Relaxed structures: I4/mmm K2HgO2(001) on F-43m ZnSe(110)

3 cells of K2HgO2(001) on 2 of ZnSe(110), with [010] along [1-10]; the film is strained by +3.5% and −2.4% in the plane and −0.1% along its normal. The learned potential PET-MAD placed the film on the substrate, for up to three pairs of terminations. DFT then relaxed up to 6 Å on each side of the interface, with the rest of the substrate held and the rest of the film rigid, and the same atoms of each slab alone.

The interface (9 Hg, 18 K, 18 O, 20 Se and 20 Zn atoms), relaxed in r2SCAN+rVV10:
85
Lattice="3.9914 0 0 0 11.2894 0 0 0 53.76" pbc="T T F"
Se 3.988 4.357 6.832
Se 3.988 10.001 6.832
Zn 1.991 3.236 7.465
Zn 1.991 8.88 7.465
Zn 0.001 5.633 8.901
Zn 0.001 11.277 8.901
Se 1.995 1.408 9.002
Se 1.995 7.052 9.002
Zn 1.997 2.833 11.001
Se 0.001 4.252 10.957
Zn 1.997 8.478 11.001
Se 0.001 9.897 10.957
Zn 0 0 12.971
Se 1.996 1.411 12.971
Zn 0 5.645 12.971
Se 1.996 7.056 12.971
Zn 1.996 2.822 14.966
Se 0 4.234 14.966
Zn 1.996 8.467 14.966
Se 0 9.878 14.966
Zn 0 0 16.962
Se 1.996 1.411 16.962
Zn 0 5.645 16.962
Se 1.996 7.056 16.962
Zn 1.996 2.822 18.958
Se 0 4.234 18.958
Zn 1.996 8.467 18.958
Se 0 9.878 18.958
Zn 0.002 0.007 20.942
Zn 0.002 5.66 20.932
Se 1.997 1.429 20.972
Se 1.998 7.078 20.976
Se 0.003 4.243 22.936
Se 0.003 9.864 22.942
Zn 1.999 2.819 23.021
Zn 1.999 8.441 23.047
Zn 0.004 0.378 24.52
Zn 0.004 6.053 24.504
Se 1.999 1.532 25.07
Se 1.999 7.178 25.129
K 2.016 5.318 28.226
K 2.017 9.067 28.168
K 2.016 1.581 28.347
O 0.02 3.47 28.63
O 0.02 7.196 28.586
O 0.02 10.953 28.571
Hg 0.023 10.934 30.543
Hg 0.023 3.458 30.596
Hg 0.023 7.191 30.556
O 0.026 7.184 32.526
O 0.026 10.942 32.513
O 0.026 3.423 32.562
K 2.021 1.54 32.919
K 2.021 5.303 32.919
K 2.021 9.066 32.919
K 0.025 3.422 35.159
K 0.025 7.185 35.159
K 0.025 10.948 35.159
O 2.021 1.54 35.546
O 2.021 5.303 35.546
O 2.021 9.066 35.546
Hg 2.021 1.54 37.533
Hg 2.021 5.303 37.533
Hg 2.021 9.067 37.533
O 2.021 1.54 39.52
O 2.021 5.303 39.52
O 2.021 9.067 39.52
K 0.025 3.422 39.907
K 0.025 7.185 39.907
K 0.025 10.948 39.907
K 2.021 1.54 42.147
K 2.021 5.303 42.147
K 2.021 9.066 42.147
O 0.019 3.421 42.525
O 0.019 7.184 42.525
O 0.019 10.947 42.525
Hg 0.029 3.425 44.496
Hg 0.029 7.189 44.496
Hg 0.029 10.952 44.496
O 0.032 3.425 46.471
O 0.032 7.188 46.471
O 0.032 10.952 46.471
K 2.026 1.543 46.88
K 2.026 5.306 46.88
K 2.026 9.069 46.88

The strained slab of I4/mmm K2HgO2(001) alone (9 Hg, 18 K and 18 O atoms), relaxed in r2SCAN+rVV10:
45
Lattice="3.9914 0 0 0 11.2894 0 0 0 32" pbc="T T F"
K 2.028 1.546 6.681
K 2.029 5.309 6.683
K 2.029 9.072 6.683
O 0.033 3.43 7.062
O 0.033 7.193 7.062
O 0.033 10.956 7.063
Hg 0.03 3.419 9.032
Hg 0.03 7.183 9.032
Hg 0.03 10.946 9.032
O 0.028 3.409 11
O 0.028 7.172 11
O 0.028 10.935 11
K 2.025 1.527 11.388
K 2.025 5.291 11.388
K 2.025 9.054 11.388
K 0.029 3.409 13.627
K 0.029 7.172 13.627
K 0.029 10.935 13.627
O 2.025 1.527 14.014
O 2.025 5.291 14.014
O 2.025 9.054 14.014
Hg 2.025 1.528 16.002
Hg 2.025 5.291 16.002
Hg 2.025 9.054 16.002
O 2.025 1.528 17.989
O 2.025 5.291 17.989
O 2.025 9.054 17.989
K 0.029 3.409 18.376
K 0.029 7.172 18.376
K 0.029 10.935 18.376
K 2.025 1.527 20.615
K 2.025 5.29 20.615
K 2.025 9.054 20.615
O 0.023 3.408 20.993
O 0.023 7.171 20.993
O 0.023 10.935 20.993
Hg 0.033 3.413 22.964
Hg 0.033 7.176 22.964
Hg 0.033 10.939 22.964
O 0.035 3.413 24.939
O 0.035 7.176 24.939
O 0.035 10.939 24.939
K 2.03 1.53 25.348
K 2.03 5.293 25.348
K 2.03 9.057 25.348
